Relaxed crystal structures

V6PdPt (Pm-3), relaxed in r2SCAN:
{"group": "Pm-3", "cell": {"a": 4.796}, "sites": [["V", "6f", 0.2494, 0, 0.5], ["Pt", "1a", 0, 0, 0], ["Pd", "1b", 0.5, 0.5, 0.5]]}
